Relaxed crystal structures

MnO (Fm-3m), relaxed in r2SCAN+U:
{"group": "Fm-3m", "cell": {"a": 4.446}, "sites": [["Mn", "4a", 0, 0, 0], ["O", "4b", 0.5, 0.5, 0.5]]}

MnV4O5 (Cm), relaxed in r2SCAN+U:
{"group": "Cm", "cell": {"a": 9.614, "b": 4.138, "c": 5.823, "beta": 109.02}, "sites": [["Mn", "2a", 0, 0, 0], ["V", "2a", 0.3387, 0, 0.6834], ["V", "2a", 0.3473, 0, 0.1902], ["V", "2a", 0.6497, 0, 0.8282], ["V", "2a", 0.6557, 0, 0.326], ["O", "2a", 0.1849, 0, 0.3436], ["O", "2a", 0.1869, 0, 0.8635], ["O", "2a", 0.4946, 0, 0.4947], ["O", "2a", 0.8105, 0, 0.6694], ["O", "2a", 0.8186, 0, 0.1571]]}

MnV3O4 (I4/mmm), relaxed in r2SCAN+U:
{"group": "I4/mmm", "cell": {"a": 4.343, "c": 8.691}, "sites": [["Mn", "2a", 0, 0, 0], ["V", "2b", 0, 0, 0.5], ["V", "4d", 0, 0.5, 0.25], ["O", "4c", 0, 0.5, 0], ["O", "4e", 0, 0, 0.2541]]}
